Relaxed structures: Fm-3m Pt(100) on Pmc21 AlGaN2(100) [wurtzite (11-20)]

14 cells of Pt(100) on 4 of AlGaN2(100), with [011] along [010]; the film is strained by +4.5% and −2.3% in the plane and −2.0% along its normal. The learned potential PET-MAD placed the film on the substrate, for up to three pairs of terminations. DFT then relaxed up to 6 Å on each side of the interface, with the rest of the substrate held and the rest of the film rigid, and the same atoms of each slab alone.

The interface (Al48Ga48N96Pt84), relaxed in r2SCAN+rVV10:
276
Lattice="0 5.4351 0 -20.351 0 0 0 0 43.2" pbc="T T F"
N -19.735 0.947 7.159
N -14.648 0.947 7.159
N -9.56 0.947 7.159
N -4.472 0.947 7.159
N -17.193 4.485 7.159
N -12.105 4.485 7.159
N -7.017 4.485 7.159
N -1.929 4.485 7.159
Ga -17.927 0.736 7.338
Ga -12.839 0.736 7.338
Ga -7.752 0.736 7.338
Ga -2.664 0.736 7.338
Ga -15.383 4.695 7.338
Ga -10.296 4.695 7.338
Ga -5.208 4.695 7.338
Ga -0.12 4.695 7.338
Al -20.347 1.836 8.666
N -17.148 1.845 8.691
Al -15.259 1.836 8.666
N -12.06 1.845 8.691
Al -10.171 1.836 8.666
N -6.972 1.845 8.691
Al -5.084 1.836 8.666
N -1.884 1.845 8.691
N -19.695 3.588 8.692
Al -17.806 3.597 8.665
N -14.607 3.588 8.692
Al -12.718 3.597 8.665
N -9.519 3.588 8.692
Al -7.631 3.597 8.665
N -4.431 3.588 8.692
Al -2.543 3.597 8.665
Ga -17.81 0.906 10.292
Ga -12.723 0.906 10.292
Ga -7.635 0.906 10.292
Ga -2.547 0.906 10.292
N -19.772 0.953 10.268
N -14.685 0.953 10.268
N -9.597 0.953 10.268
N -4.509 0.953 10.268
N -17.229 4.481 10.268
Ga -15.268 4.528 10.292
N -12.142 4.481 10.268
Ga -10.18 4.528 10.292
N -7.054 4.481 10.268
Ga -5.092 4.528 10.292
N -1.966 4.481 10.268
Ga -0.004 4.528 10.292
N -17.157 1.85 11.841
Al -15.265 1.818 11.843
N -12.069 1.85 11.841
Al -10.177 1.818 11.843
N -6.981 1.85 11.841
Al -5.089 1.818 11.843
N -1.894 1.85 11.841
Al -0.002 1.818 11.843
N -19.702 3.585 11.842
Al -17.81 3.617 11.843
N -14.614 3.585 11.842
Al -12.722 3.617 11.843
N -9.526 3.585 11.842
Al -7.634 3.617 11.843
N -4.438 3.585 11.842
Al -2.546 3.617 11.843
N -19.77 0.944 13.411
Ga -17.809 0.915 13.411
N -14.683 0.944 13.411
Ga -12.721 0.915 13.411
N -9.595 0.944 13.411
Ga -7.634 0.915 13.411
N -4.507 0.944 13.411
Ga -2.546 0.915 13.411
N -17.227 4.491 13.411
Ga -15.265 4.52 13.411
N -12.139 4.491 13.411
Ga -10.178 4.52 13.411
N -7.051 4.491 13.411
Ga -5.09 4.52 13.411
N -1.963 4.491 13.411
Ga -0.002 4.52 13.411
Al -15.263 1.816 14.981
Al -10.176 1.816 14.981
Al -5.088 1.816 14.981
Al 0 1.816 14.981
N -17.152 1.854 14.981
N -12.064 1.854 14.981
N -6.976 1.854 14.981
N -1.889 1.854 14.981
N -19.696 3.581 14.981
Al -17.807 3.619 14.981
N -14.608 3.581 14.981
Al -12.719 3.619 14.981
N -9.52 3.581 14.981
Al -7.632 3.619 14.981
N -4.433 3.581 14.981
Al -2.544 3.619 14.981
N -19.77 0.944 16.552
Ga -17.809 0.915 16.552
N -14.683 0.944 16.552
Ga -12.721 0.915 16.552
N -9.595 0.944 16.552
Ga -7.634 0.915 16.552
N -4.507 0.944 16.552
Ga -2.546 0.915 16.552
N -17.227 4.491 16.552
Ga -15.265 4.52 16.552
N -12.139 4.491 16.552
Ga -10.178 4.52 16.552
N -7.051 4.491 16.552
Ga -5.09 4.52 16.552
N -1.963 4.491 16.552
Ga -0.002 4.52 16.552
Al -15.263 1.816 18.123
Al -10.176 1.816 18.123
Al -5.088 1.816 18.123
Al 0 1.816 18.123
N -17.152 1.854 18.123
N -12.064 1.854 18.123
N -6.976 1.854 18.123
N -1.889 1.854 18.123
N -19.696 3.581 18.123
Al -17.807 3.619 18.123
N -14.608 3.581 18.123
Al -12.719 3.619 18.123
N -9.52 3.581 18.123
Al -7.632 3.619 18.123
N -4.433 3.581 18.123
Al -2.544 3.619 18.123
N -19.769 0.946 19.699
Ga -17.805 0.915 19.701
N -14.684 0.94 19.694
Ga -12.727 0.911 19.689
N -9.589 0.941 19.679
Ga -7.638 0.914 19.677
N -4.495 0.944 19.69
Ga -2.537 0.912 19.693
Ga -20.345 4.521 19.699
N -17.228 4.489 19.699
Ga -15.267 4.517 19.699
N -12.137 4.493 19.684
Ga -10.183 4.526 19.683
N -7.041 4.501 19.682
Ga -5.087 4.527 19.684
N -1.956 4.49 19.695
Al -10.181 1.832 21.232
Al -5.087 1.832 21.242
N -6.966 1.86 21.231
Al -12.719 3.605 21.247
N -9.515 3.59 21.247
Al -7.637 3.615 21.232
N -17.15 1.84 21.283
Al -15.253 1.816 21.272
N -12.063 1.843 21.253
N -1.901 1.842 21.28
Al 0 1.823 21.27
N -19.7 3.594 21.284
Al -17.798 3.612 21.276
N -14.608 3.585 21.27
N -4.438 3.598 21.264
Al -2.547 3.614 21.259
N -19.754 0.942 22.838
N -14.617 0.934 22.825
Ga -12.676 0.872 22.838
N -9.546 0.948 22.756
Ga -7.636 0.903 22.774
Ga -2.598 0.889 22.845
N -4.551 0.953 22.832
N -17.176 4.491 22.838
N -12.089 4.486 22.779
N -7.069 4.5 22.802
Ga -5.133 4.549 22.818
N -1.982 4.495 22.836
Ga -10.171 4.565 22.805
Ga -17.798 0.881 22.864
Ga -15.222 4.542 22.864
Ga -0.026 4.552 22.854
N -11.858 1.83 24.271
N -17.01 1.871 24.305
Al -9.979 1.859 24.317
N -7.094 1.879 24.33
Al -5.218 1.852 24.344
N -1.89 1.868 24.32
N -19.626 3.566 24.309
N -14.403 3.555 24.296
Al -12.536 3.561 24.344
Al -7.692 3.647 24.335
N -4.497 3.572 24.325
Al -2.63 3.582 24.343
Al -15.149 1.847 24.369
Al -0.027 1.855 24.354
Al -17.766 3.578 24.365
N -9.582 3.679 24.402
Pt -11.354 1.236 26.228
Pt -8.041 1.4 26.208
Pt -10.922 4.05 26.201
Pt -16.977 1.325 26.319
Pt -2.228 1.352 26.32
Pt -19.781 4.1 26.319
Pt -14.198 4.109 26.298
Pt -5.034 4.104 26.293
Pt -14.058 1.341 26.529
Pt -19.679 1.336 26.592
Pt -16.875 4.09 26.565
Pt -2.164 4.112 26.623
Pt -7.886 4.181 26.643
Pt -4.971 1.345 26.657
Pt -9.547 0.13 28.215
Pt -12.374 2.68 28.317
Pt -9.503 2.775 28.299
Pt -12.378 5.331 28.284
Pt -6.525 2.704 28.418
Pt -15.311 5.427 28.445
Pt -6.454 5.424 28.427
Pt -18.185 0.003 28.455
Pt -3.547 0.022 28.478
Pt -18.203 2.723 28.461
Pt -15.323 2.709 28.454
Pt -3.592 2.741 28.481
Pt -0.717 2.712 28.461
Pt -0.686 5.428 28.457
Pt -13.749 1.338 30.311
Pt -10.891 1.369 30.271
Pt -8.039 1.368 30.289
Pt -5.094 1.36 30.336
Pt -13.753 4.056 30.318
Pt -10.878 4.092 30.282
Pt -8.022 4.097 30.275
Pt -19.597 1.36 30.362
Pt -16.7 1.358 30.382
Pt -2.15 1.366 30.394
Pt -19.606 4.076 30.388
Pt -16.685 4.075 30.361
Pt -5.077 4.074 30.38
Pt -2.148 4.081 30.364
Pt -18.154 0.001 32.254
Pt -15.247 0.001 32.254
Pt -12.339 0.001 32.254
Pt -9.432 0.001 32.254
Pt -6.525 0.001 32.254
Pt -3.618 0.001 32.254
Pt -0.71 0.001 32.254
Pt -18.154 2.718 32.254
Pt -15.247 2.718 32.254
Pt -12.339 2.718 32.254
Pt -9.432 2.718 32.254
Pt -6.525 2.718 32.254
Pt -3.618 2.718 32.254
Pt -0.71 2.718 32.254
Pt -19.606 1.359 34.175
Pt -16.698 1.359 34.175
Pt -13.791 1.359 34.175
Pt -10.884 1.359 34.175
Pt -7.976 1.359 34.175
Pt -5.069 1.359 34.175
Pt -2.162 1.359 34.175
Pt -19.606 4.076 34.175
Pt -16.698 4.076 34.175
Pt -13.791 4.076 34.175
Pt -10.884 4.076 34.175
Pt -7.976 4.076 34.175
Pt -5.069 4.076 34.175
Pt -2.162 4.076 34.175
Pt -18.151 0.001 36.053
Pt -15.244 0.001 36.053
Pt -12.336 0.001 36.053
Pt -9.429 0.001 36.053
Pt -6.522 0.001 36.053
Pt -3.615 0.001 36.053
Pt -0.707 0.001 36.053
Pt -18.151 2.719 36.053
Pt -15.244 2.719 36.053
Pt -12.336 2.719 36.053
Pt -9.429 2.719 36.053
Pt -6.522 2.719 36.053
Pt -3.615 2.719 36.053
Pt -0.707 2.719 36.053

The strained slab of Fm-3m Pt(100) alone (Pt84), relaxed in r2SCAN+rVV10:
84
Lattice="0 5.4351 0 -20.351 0 0 0 0 23.04" pbc="T T F"
Pt -19.606 1.367 6.764
Pt -16.699 1.367 6.764
Pt -13.789 1.366 6.762
Pt -10.881 1.366 6.762
Pt -7.983 1.367 6.763
Pt -5.072 1.367 6.764
Pt -2.16 1.367 6.765
Pt -19.606 4.085 6.764
Pt -16.7 4.085 6.764
Pt -13.787 4.084 6.762
Pt -10.882 4.083 6.761
Pt -7.982 4.085 6.763
Pt -5.072 4.085 6.764
Pt -2.161 4.085 6.765
Pt -18.154 0.005 8.639
Pt -15.246 0.005 8.636
Pt -12.338 0.004 8.638
Pt -9.434 0.005 8.641
Pt -6.528 0.006 8.637
Pt -3.619 0.005 8.638
Pt -0.711 0.006 8.64
Pt -18.154 2.723 8.639
Pt -15.246 2.723 8.636
Pt -12.338 2.722 8.638
Pt -9.434 2.723 8.641
Pt -6.528 2.723 8.637
Pt -3.62 2.723 8.637
Pt -0.711 2.723 8.64
Pt -19.61 1.364 10.56
Pt -16.702 1.364 10.559
Pt -13.796 1.364 10.559
Pt -10.89 1.364 10.561
Pt -7.981 1.365 10.56
Pt -5.075 1.364 10.559
Pt -2.168 1.364 10.56
Pt -19.611 4.082 10.56
Pt -16.702 4.082 10.559
Pt -13.796 4.081 10.559
Pt -10.89 4.081 10.561
Pt -7.982 4.082 10.56
Pt -5.075 4.082 10.559
Pt -2.169 4.082 10.559
Pt -18.156 0.006 12.48
Pt -15.248 0.006 12.48
Pt -12.341 0.006 12.48
Pt -9.434 0.006 12.48
Pt -6.526 0.006 12.48
Pt -3.619 0.006 12.48
Pt -0.712 0.006 12.48
Pt -18.156 2.723 12.48
Pt -15.248 2.723 12.48
Pt -12.341 2.723 12.48
Pt -9.434 2.723 12.48
Pt -6.526 2.723 12.48
Pt -3.619 2.723 12.48
Pt -0.712 2.723 12.48
Pt -19.607 1.364 14.401
Pt -16.7 1.364 14.401
Pt -13.793 1.364 14.401
Pt -10.885 1.364 14.401
Pt -7.978 1.364 14.401
Pt -5.071 1.364 14.401
Pt -2.163 1.364 14.401
Pt -19.607 4.081 14.401
Pt -16.7 4.081 14.401
Pt -13.793 4.081 14.401
Pt -10.885 4.081 14.401
Pt -7.978 4.081 14.401
Pt -5.071 4.081 14.401
Pt -2.163 4.081 14.401
Pt -18.153 0.006 16.279
Pt -15.245 0.006 16.279
Pt -12.338 0.006 16.279
Pt -9.431 0.006 16.279
Pt -6.523 0.006 16.279
Pt -3.616 0.006 16.279
Pt -0.709 0.006 16.279
Pt -18.153 2.724 16.279
Pt -15.245 2.724 16.279
Pt -12.338 2.724 16.279
Pt -9.431 2.724 16.279
Pt -6.523 2.724 16.279
Pt -3.616 2.724 16.279
Pt -0.709 2.724 16.279

The interface (Al48Ga48N96Pt84), relaxed in r2SCAN+rVV10:
276
Lattice="0 5.4351 0 -20.351 0 0 0 0 43.2" pbc="T T F"
N -17.117 1.844 7.134
N -12.029 1.844 7.134
N -6.941 1.844 7.134
N -1.853 1.844 7.134
N -19.662 3.591 7.135
N -14.574 3.591 7.135
N -9.486 3.591 7.135
N -4.398 3.591 7.135
Al -15.357 1.993 7.346
Al -10.269 1.993 7.346
Al -5.181 1.993 7.346
Al -0.094 1.993 7.346
Al -17.902 3.441 7.349
Al -12.814 3.441 7.349
Al -7.726 3.441 7.349
Al -2.639 3.441 7.349
N -19.754 0.937 8.703
Ga -17.797 0.9 8.651
N -14.666 0.937 8.703
Ga -12.71 0.9 8.651
N -9.578 0.937 8.703
Ga -7.622 0.9 8.651
N -4.49 0.937 8.703
Ga -2.534 0.9 8.651
Ga -20.341 4.534 8.652
N -17.211 4.497 8.704
Ga -15.253 4.534 8.652
N -12.123 4.497 8.704
Ga -10.166 4.534 8.652
N -7.035 4.497 8.704
Ga -5.078 4.534 8.652
N -1.947 4.497 8.704
Al -20.348 1.819 10.293
N -17.156 1.841 10.268
Al -15.261 1.819 10.293
N -12.069 1.841 10.268
Al -10.173 1.819 10.293
N -6.981 1.841 10.268
Al -5.085 1.819 10.293
N -1.893 1.841 10.268
N -19.701 3.593 10.268
Al -17.805 3.615 10.294
N -14.613 3.593 10.268
Al -12.718 3.615 10.294
N -9.526 3.593 10.268
Al -7.63 3.615 10.294
N -4.438 3.593 10.268
Al -2.542 3.615 10.294
N -19.763 0.94 11.846
Ga -17.804 0.913 11.843
N -14.675 0.94 11.846
Ga -12.716 0.913 11.843
N -9.587 0.94 11.846
Ga -7.629 0.913 11.843
N -4.5 0.94 11.846
Ga -2.541 0.913 11.843
Ga -20.348 4.521 11.843
N -17.219 4.494 11.846
Ga -15.26 4.521 11.843
N -12.131 4.494 11.846
Ga -10.172 4.521 11.843
N -7.043 4.494 11.846
Ga -5.084 4.521 11.843
N -1.955 4.494 11.846
Al -15.263 1.816 13.411
Al -10.176 1.816 13.411
Al -5.088 1.816 13.411
Al 0 1.816 13.411
N -17.152 1.854 13.411
N -12.064 1.854 13.411
N -6.976 1.854 13.411
N -1.889 1.854 13.411
N -19.696 3.581 13.411
Al -17.807 3.619 13.411
N -14.608 3.581 13.411
Al -12.719 3.619 13.411
N -9.52 3.581 13.411
Al -7.632 3.619 13.411
N -4.433 3.581 13.411
Al -2.544 3.619 13.411
N -19.77 0.944 14.982
Ga -17.809 0.915 14.982
N -14.683 0.944 14.982
Ga -12.721 0.915 14.982
N -9.595 0.944 14.982
Ga -7.634 0.915 14.982
N -4.507 0.944 14.982
Ga -2.546 0.915 14.982
N -17.227 4.491 14.982
Ga -15.265 4.52 14.982
N -12.139 4.491 14.982
Ga -10.178 4.52 14.982
N -7.051 4.491 14.982
Ga -5.09 4.52 14.982
N -1.963 4.491 14.982
Ga -0.002 4.52 14.982
Al -15.263 1.816 16.553
Al -10.176 1.816 16.553
Al -5.088 1.816 16.553
Al 0 1.816 16.553
N -17.152 1.854 16.553
N -12.064 1.854 16.553
N -6.976 1.854 16.553
N -1.889 1.854 16.553
N -19.696 3.581 16.553
Al -17.807 3.619 16.553
N -14.608 3.581 16.553
Al -12.719 3.619 16.553
N -9.52 3.581 16.553
Al -7.632 3.619 16.553
N -4.433 3.581 16.553
Al -2.544 3.619 16.553
N -19.77 0.944 18.123
Ga -17.809 0.915 18.123
N -14.683 0.944 18.123
Ga -12.721 0.915 18.123
N -9.595 0.944 18.123
Ga -7.634 0.915 18.123
N -4.507 0.944 18.123
Ga -2.546 0.915 18.123
N -17.227 4.491 18.123
Ga -15.265 4.52 18.123
N -12.139 4.491 18.123
Ga -10.178 4.52 18.123
N -7.051 4.491 18.123
Ga -5.09 4.52 18.123
N -1.963 4.491 18.123
Ga -0.002 4.52 18.123
N -17.16 1.848 19.691
Al -15.273 1.819 19.688
Al -10.176 1.823 19.687
N -6.978 1.847 19.697
Al -5.083 1.817 19.699
N -1.898 1.846 19.702
Al -0.005 1.814 19.699
N -12.065 1.856 19.687
N -19.706 3.584 19.699
Al -17.816 3.614 19.693
N -14.614 3.583 19.687
Al -12.727 3.618 19.679
N -9.518 3.588 19.692
Al -7.627 3.617 19.694
N -4.438 3.59 19.701
Al -2.542 3.619 19.701
Ga -12.739 0.909 21.234
Ga -15.287 4.531 21.243
N -12.131 4.505 21.231
Ga -10.184 4.539 21.241
N -19.773 0.941 21.269
Ga -17.821 0.901 21.257
N -14.681 0.939 21.253
Ga -7.641 0.908 21.258
N -4.508 0.95 21.279
Ga -2.541 0.907 21.279
N -9.598 0.954 21.261
N -17.229 4.487 21.258
N -7.059 4.487 21.275
Ga -5.093 4.529 21.271
N -1.961 4.485 21.279
Ga 0.001 4.521 21.279
N -17.134 1.844 22.792
Al -15.279 1.838 22.812
Al -10.22 1.844 22.814
Al -5.11 1.844 22.846
N -12.087 1.871 22.797
N -6.997 1.857 22.832
N -1.849 1.852 22.84
N -19.647 3.578 22.833
Al -17.769 3.587 22.845
N -14.586 3.567 22.766
Al -12.738 3.613 22.771
N -9.56 3.59 22.824
Al -7.679 3.598 22.837
N -4.423 3.582 22.837
Al -20.313 1.834 22.857
Al -2.535 3.591 22.855
N -19.578 0.903 24.299
N -9.647 0.921 24.312
Ga -7.716 0.897 24.341
N -4.438 0.915 24.307
Ga -12.767 0.978 24.338
N -17.022 4.486 24.289
Ga -10.288 4.539 24.335
N -7.05 4.521 24.316
N -1.828 4.521 24.305
N -12.23 4.556 24.29
Ga -17.639 0.871 24.385
Ga -2.515 0.889 24.373
N -14.736 0.979 24.378
Ga -20.254 4.535 24.391
Ga -15.039 4.519 24.359
Ga -5.124 4.543 24.356
Pt -15.995 1.341 26.214
Pt -16.472 3.956 26.248
Pt -13.049 4.085 26.208
Pt -19.355 1.408 26.308
Pt -10.158 1.389 26.301
Pt -4.602 1.386 26.33
Pt -1.797 4.035 26.333
Pt -7.399 4.063 26.329
Pt -1.676 1.365 26.603
Pt -19.189 4.072 26.566
Pt -4.49 4.056 26.625
Pt -13.017 1.427 26.664
Pt -7.332 1.39 26.651
Pt -10.152 4.062 26.672
Pt -14.675 2.847 28.225
Pt -14.646 0.053 28.324
Pt -17.522 2.614 28.289
Pt -17.515 5.401 28.334
Pt -8.761 0.018 28.503
Pt -3.019 0.005 28.486
Pt -11.628 2.708 28.464
Pt -8.725 2.741 28.497
Pt -5.861 2.708 28.478
Pt -3.004 2.721 28.478
Pt -0.122 2.714 28.462
Pt -11.675 5.424 28.464
Pt -5.887 5.428 28.483
Pt -0.13 5.43 28.475
Pt -18.91 1.343 30.33
Pt -16.044 1.372 30.3
Pt -13.193 1.379 30.305
Pt -18.91 4.058 30.326
Pt -16.052 4.081 30.288
Pt -13.209 4.086 30.317
Pt -10.239 1.358 30.405
Pt -7.318 1.362 30.383
Pt -4.421 1.359 30.409
Pt -1.497 1.357 30.38
Pt -10.258 4.077 30.366
Pt -7.316 4.081 30.414
Pt -4.414 4.077 30.383
Pt -1.511 4.075 30.401
Pt -17.504 0 32.275
Pt -14.597 0 32.275
Pt -11.69 0 32.275
Pt -8.783 0 32.275
Pt -5.875 0 32.275
Pt -2.968 0 32.275
Pt -0.061 0 32.275
Pt -17.504 2.718 32.275
Pt -14.597 2.718 32.275
Pt -11.69 2.718 32.275
Pt -8.783 2.718 32.275
Pt -5.875 2.718 32.275
Pt -2.968 2.718 32.275
Pt -0.061 2.718 32.275
Pt -18.956 1.358 34.197
Pt -16.049 1.358 34.197
Pt -13.142 1.358 34.197
Pt -10.234 1.358 34.197
Pt -7.327 1.358 34.197
Pt -4.42 1.358 34.197
Pt -1.512 1.358 34.197
Pt -18.956 4.076 34.197
Pt -16.049 4.076 34.197
Pt -13.142 4.076 34.197
Pt -10.234 4.076 34.197
Pt -7.327 4.076 34.197
Pt -4.42 4.076 34.197
Pt -1.512 4.076 34.197
Pt -17.502 0.001 36.074
Pt -14.594 0.001 36.074
Pt -11.687 0.001 36.074
Pt -8.78 0.001 36.074
Pt -5.872 0.001 36.074
Pt -2.965 0.001 36.074
Pt -0.058 0.001 36.074
Pt -17.502 2.719 36.074
Pt -14.594 2.719 36.074
Pt -11.687 2.719 36.074
Pt -8.78 2.719 36.074
Pt -5.872 2.719 36.074
Pt -2.965 2.719 36.074
Pt -0.058 2.719 36.074
